Relaxed structures: Ga2O3

Films of Ga2O3 with (100) faces were cut to different thicknesses. Each has the bulk's composition, and bare surfaces. The in-plane lattice was held at the bulk's, and all atoms relaxed.

Ga2O3 (Pbcn), relaxed in HSE06:
{"group": "Pbcn", "cell": {"a": 7.349, "b": 4.991, "c": 5.105}, "sites": [["Ga", "8d", 0.1138, 0.2473, 0.0285], ["O", "4c", 0, 0.047, 0.75], ["O", "8d", 0.1539, 0.3926, 0.3972]]}

Ga2O3 (Pbcn), relaxed in r2SCAN+D3(BJ):
{"group": "Pbcn", "cell": {"a": 7.329, "b": 4.985, "c": 5.097}, "sites": [["Ga", "8d", 0.1139, 0.2473, 0.0288], ["O", "4c", 0, 0.0477, 0.75], ["O", "8d", 0.1537, 0.3924, 0.397]]}

The (100) surface of Ga2O3 (Pbcn), 3.7 Å film, relaxed in HSE06:
10
Lattice="4.991 0 0 0 5.1053 0 0 0 15.2548" pbc="T T F"
O 4.489 0.68 6.466
O 0.502 3.232 6.466
Ga 3.876 2.407 6.982
Ga 1.115 4.96 6.982
O 2.214 1.276 7.627
O 2.777 3.829 7.627
Ga 3.876 0.145 8.273
Ga 1.115 2.698 8.273
O 4.489 1.873 8.789
O 0.502 4.426 8.789

The (100) surface of Ga2O3 (Pbcn), 3.7 Å film, relaxed in PBEsol:
10
Lattice="5.0131 0 0 0 5.1217 0 0 0 15.2548" pbc="T T F"
O 4.501 0.674 6.452
O 0.512 3.235 6.452
Ga 3.895 2.417 6.98
Ga 1.118 4.978 6.98
O 2.23 1.28 7.627
O 2.783 3.841 7.627
Ga 3.895 0.144 8.275
Ga 1.118 2.705 8.275
O 4.501 1.887 8.803
O 0.512 4.447 8.803

The (100) surface of Ga2O3 (Pbcn), 3.7 Å film, relaxed in r2SCAN:
10
Lattice="4.9963 0 0 0 5.1104 0 0 0 15.2548" pbc="T T F"
O 4.491 0.675 6.462
O 0.505 3.231 6.462
Ga 3.879 2.409 6.978
Ga 1.117 4.964 6.978
O 2.217 1.278 7.627
O 2.779 3.833 7.627
Ga 3.879 0.146 8.277
Ga 1.117 2.702 8.277
O 4.491 1.88 8.792
O 0.505 4.435 8.792

The (100) surface of Ga2O3 (Pbcn), 3.7 Å film, relaxed in r2SCAN+D3(BJ):
10
Lattice="4.9845 0 0 0 5.0973 0 0 0 15.2548" pbc="T T F"
O 4.478 0.671 6.461
O 0.507 3.22 6.461
Ga 3.869 2.402 6.974
Ga 1.115 4.951 6.974
O 2.212 1.274 7.627
O 2.773 3.823 7.627
Ga 3.869 0.146 8.281
Ga 1.115 2.695 8.281
O 4.478 1.878 8.794
O 0.507 4.426 8.794

The (100) surface of Ga2O3 (Pbcn), 7.4 Å film, relaxed in HSE06:
20
Lattice="4.991 0 0 0 5.1053 0 0 0 18.9327" pbc="T T F"
O 4.486 0.658 6.583
O 0.505 3.21 6.583
Ga 3.891 2.384 6.961
Ga 1.1 4.936 6.961
O 2.229 1.221 7.51
O 2.762 3.773 7.51
Ga 3.71 0.111 8.394
Ga 1.281 2.664 8.394
O 4.451 2.008 8.851
O 0.54 4.561 8.851
O 1.956 2.008 10.081
O 3.035 4.561 10.081
Ga 1.215 0.111 10.539
Ga 3.776 2.664 10.539
O 4.724 1.221 11.423
O 0.267 3.773 11.423
Ga 1.396 2.384 11.972
Ga 3.595 4.936 11.972
O 1.99 0.658 12.35
O 3.001 3.21 12.35

The (100) surface of Ga2O3 (Pbcn), 7.4 Å film, relaxed in PBEsol:
20
Lattice="5.0131 0 0 0 5.1217 0 0 0 18.9327" pbc="T T F"
O 4.496 0.653 6.567
O 0.517 3.214 6.567
Ga 3.911 2.395 6.954
Ga 1.102 4.956 6.954
O 2.242 1.228 7.505
O 2.771 3.789 7.505
Ga 3.726 0.114 8.393
Ga 1.287 2.675 8.393
O 4.471 2.011 8.849
O 0.543 4.571 8.849
O 1.964 2.011 10.083
O 3.049 4.571 10.083
Ga 1.22 0.114 10.539
Ga 3.793 2.675 10.539
O 4.749 1.228 11.428
O 0.264 3.789 11.428
Ga 1.405 2.395 11.979
Ga 3.608 4.956 11.979
O 1.99 0.653 12.366
O 3.023 3.214 12.366

The (100) surface of Ga2O3 (Pbcn), 7.4 Å film, relaxed in r2SCAN:
20
Lattice="4.9963 0 0 0 5.1104 0 0 0 18.9327" pbc="T T F"
O 4.492 0.655 6.58
O 0.504 3.21 6.58
Ga 3.891 2.385 6.956
Ga 1.105 4.94 6.956
O 2.232 1.226 7.51
O 2.764 3.781 7.51
Ga 3.718 0.112 8.395
Ga 1.279 2.667 8.395
O 4.453 2.011 8.851
O 0.543 4.566 8.851
O 1.955 2.011 10.082
O 3.041 4.566 10.082
Ga 1.22 0.112 10.538
Ga 3.777 2.667 10.538
O 4.73 1.226 11.423
O 0.266 3.781 11.423
Ga 1.393 2.385 11.976
Ga 3.603 4.94 11.976
O 1.994 0.655 12.352
O 3.003 3.21 12.352

The (100) surface of Ga2O3 (Pbcn), 7.4 Å film, relaxed in r2SCAN+D3(BJ):
20
Lattice="4.9845 0 0 0 5.0973 0 0 0 18.9327" pbc="T T F"
O 4.479 0.651 6.577
O 0.506 3.2 6.577
Ga 3.88 2.379 6.953
Ga 1.104 4.927 6.953
O 2.226 1.224 7.513
O 2.758 3.773 7.513
Ga 3.71 0.114 8.397
Ga 1.275 2.663 8.397
O 4.443 2.004 8.85
O 0.542 4.553 8.85
O 1.95 2.004 10.083
O 3.034 4.553 10.083
Ga 1.217 0.114 10.535
Ga 3.767 2.663 10.535
O 4.719 1.224 11.42
O 0.266 3.773 11.42
Ga 1.388 2.379 11.979
Ga 3.596 4.927 11.979
O 1.986 0.651 12.356
O 2.998 3.2 12.356

The (100) surface of Ga2O3 (Pbcn), 11.0 Å film, relaxed in HSE06:
30
Lattice="4.991 0 0 0 5.1053 0 0 0 22.6107" pbc="T T F"
O 4.462 0.661 6.549
O 0.529 3.213 6.549
Ga 3.915 2.394 6.939
Ga 1.076 4.947 6.939
O 2.218 1.208 7.536
O 2.773 3.761 7.536
Ga 3.695 0.117 8.405
Ga 1.296 2.67 8.405
O 4.462 2.014 8.808
O 0.529 4.567 8.808
O 1.972 2.021 10.142
O 3.019 4.574 10.142
Ga 1.229 0.148 10.477
Ga 3.762 2.7 10.477
O 4.764 1.276 11.305
O 0.227 3.829 11.305
Ga 1.229 2.405 12.134
Ga 3.762 4.958 12.134
O 1.972 0.532 12.468
O 3.019 3.084 12.468
O 4.462 0.539 13.802
O 0.529 3.091 13.802
Ga 3.695 2.436 14.206
Ga 1.296 4.988 14.206
O 2.218 1.345 15.074
O 2.773 3.897 15.074
Ga 3.915 0.159 15.671
Ga 1.076 2.711 15.671
O 4.462 1.892 16.062
O 0.529 4.445 16.062

The (100) surface of Ga2O3 (Pbcn), 11.0 Å film, relaxed in PBEsol:
30
Lattice="5.0131 0 0 0 5.1217 0 0 0 22.6107" pbc="T T F"
O 4.474 0.653 6.534
O 0.539 3.214 6.534
Ga 3.932 2.402 6.931
Ga 1.081 4.963 6.931
O 2.233 1.216 7.528
O 2.781 3.777 7.528
Ga 3.714 0.118 8.402
Ga 1.299 2.678 8.402
O 4.478 2.016 8.804
O 0.535 4.577 8.804
O 1.978 2.028 10.145
O 3.035 4.589 10.145
Ga 1.236 0.147 10.476
Ga 3.777 2.708 10.476
O 4.787 1.28 11.305
O 0.226 3.841 11.305
Ga 1.236 2.413 12.135
Ga 3.777 4.974 12.135
O 1.978 0.533 12.466
O 3.035 3.094 12.466
O 4.478 0.545 13.807
O 0.535 3.105 13.807
Ga 3.714 2.443 14.208
Ga 1.299 5.004 14.208
O 2.233 1.344 15.083
O 2.781 3.905 15.083
Ga 3.932 0.158 15.68
Ga 1.081 2.719 15.68
O 4.474 1.908 16.077
O 0.539 4.469 16.077

The (100) surface of Ga2O3 (Pbcn), 11.0 Å film, relaxed in r2SCAN:
30
Lattice="4.9963 0 0 0 5.1104 0 0 0 22.6107" pbc="T T F"
O 4.469 0.658 6.547
O 0.528 3.213 6.547
Ga 3.913 2.395 6.935
Ga 1.084 4.95 6.935
O 2.222 1.215 7.535
O 2.774 3.77 7.535
Ga 3.704 0.118 8.406
Ga 1.293 2.674 8.406
O 4.463 2.018 8.808
O 0.533 4.573 8.808
O 1.973 2.023 10.144
O 3.023 4.578 10.144
Ga 1.231 0.148 10.478
Ga 3.765 2.703 10.478
O 4.767 1.278 11.305
O 0.229 3.833 11.305
Ga 1.231 2.407 12.133
Ga 3.765 4.963 12.133
O 1.973 0.532 12.467
O 3.023 3.088 12.467
O 4.463 0.537 13.803
O 0.533 3.092 13.803
Ga 3.704 2.437 14.205
Ga 1.293 4.992 14.205
O 2.222 1.34 15.075
O 2.774 3.895 15.075
Ga 3.913 0.16 15.676
Ga 1.084 2.715 15.676
O 4.469 1.897 16.063
O 0.528 4.453 16.063

The (100) surface of Ga2O3 (Pbcn), 11.0 Å film, relaxed in r2SCAN+D3(BJ):
30
Lattice="4.9845 0 0 0 5.0973 0 0 0 22.6107" pbc="T T F"
O 4.456 0.654 6.549
O 0.529 3.203 6.549
Ga 3.901 2.389 6.937
Ga 1.083 4.938 6.937
O 2.217 1.214 7.542
O 2.767 3.763 7.542
Ga 3.696 0.121 8.413
Ga 1.289 2.669 8.413
O 4.452 2.012 8.811
O 0.532 4.56 8.811
O 1.967 2.017 10.146
O 3.017 4.565 10.146
Ga 1.229 0.149 10.478
Ga 3.756 2.697 10.478
O 4.754 1.274 11.305
O 0.231 3.823 11.305
Ga 1.229 2.4 12.132
Ga 3.756 4.949 12.132
O 1.967 0.532 12.465
O 3.017 3.08 12.465
O 4.452 0.537 13.8
O 0.532 3.086 13.8
Ga 3.696 2.428 14.198
Ga 1.289 4.977 14.198
O 2.217 1.335 15.069
O 2.767 3.883 15.069
Ga 3.901 0.16 15.674
Ga 1.083 2.708 15.674
O 4.456 1.895 16.062
O 0.529 4.443 16.062

The (100) surface of Ga2O3 (Pbcn), 14.7 Å film, relaxed in HSE06:
40
Lattice="4.991 0 0 0 5.1053 0 0 0 26.2887" pbc="T T F"
O 4.467 0.652 6.556
O 0.524 3.204 6.556
Ga 3.909 2.388 6.94
Ga 1.082 4.941 6.94
O 2.223 1.21 7.528
O 2.768 3.763 7.528
Ga 3.702 0.112 8.403
Ga 1.289 2.664 8.403
O 4.455 2.012 8.815
O 0.536 4.564 8.815
O 1.957 2.018 10.133
O 3.034 4.57 10.133
Ga 1.243 0.147 10.48
Ga 3.748 2.7 10.48
O 4.763 1.285 11.332
O 0.228 3.837 11.332
Ga 1.221 2.412 12.148
Ga 3.77 4.964 12.148
O 1.975 0.528 12.424
O 3.016 3.081 12.424
O 4.471 0.528 13.865
O 0.52 3.081 13.865
Ga 3.717 2.412 14.141
Ga 1.274 4.964 14.141
O 2.268 1.285 14.957
O 2.723 3.837 14.957
Ga 3.739 0.147 15.809
Ga 1.252 2.7 15.809
O 4.453 2.018 16.156
O 0.538 4.57 16.156
O 1.959 2.012 17.473
O 3.032 4.564 17.473
Ga 1.207 0.112 17.886
Ga 3.784 2.664 17.886
O 4.718 1.21 18.761
O 0.273 3.763 18.761
Ga 1.414 2.388 19.349
Ga 3.577 4.941 19.349
O 1.971 0.652 19.732
O 3.02 3.204 19.732

The (100) surface of Ga2O3 (Pbcn), 14.7 Å film, relaxed in r2SCAN:
40
Lattice="4.9963 0 0 0 5.1104 0 0 0 26.2887" pbc="T T F"
O 4.472 0.651 6.554
O 0.524 3.206 6.554
Ga 3.909 2.39 6.937
Ga 1.087 4.945 6.937
O 2.225 1.215 7.528
O 2.771 3.77 7.528
Ga 3.708 0.113 8.404
Ga 1.288 2.669 8.404
O 4.457 2.015 8.814
O 0.539 4.57 8.814
O 1.96 2.022 10.134
O 3.036 4.577 10.134
Ga 1.244 0.15 10.48
Ga 3.752 2.705 10.48
O 4.762 1.285 11.329
O 0.234 3.84 11.329
Ga 1.222 2.41 12.148
Ga 3.775 4.965 12.148
O 1.978 0.526 12.423
O 3.018 3.081 12.423
O 4.477 0.526 13.866
O 0.52 3.081 13.866
Ga 3.72 2.41 14.141
Ga 1.277 4.965 14.141
O 2.264 1.285 14.959
O 2.733 3.84 14.959
Ga 3.742 0.15 15.809
Ga 1.254 2.705 15.809
O 4.458 2.022 16.155
O 0.538 4.577 16.155
O 1.959 2.015 17.474
O 3.037 4.57 17.474
Ga 1.21 0.113 17.885
Ga 3.786 2.669 17.885
O 4.724 1.215 18.761
O 0.273 3.77 18.761
Ga 1.411 2.39 19.352
Ga 3.586 4.945 19.352
O 1.974 0.651 19.735
O 3.022 3.206 19.735
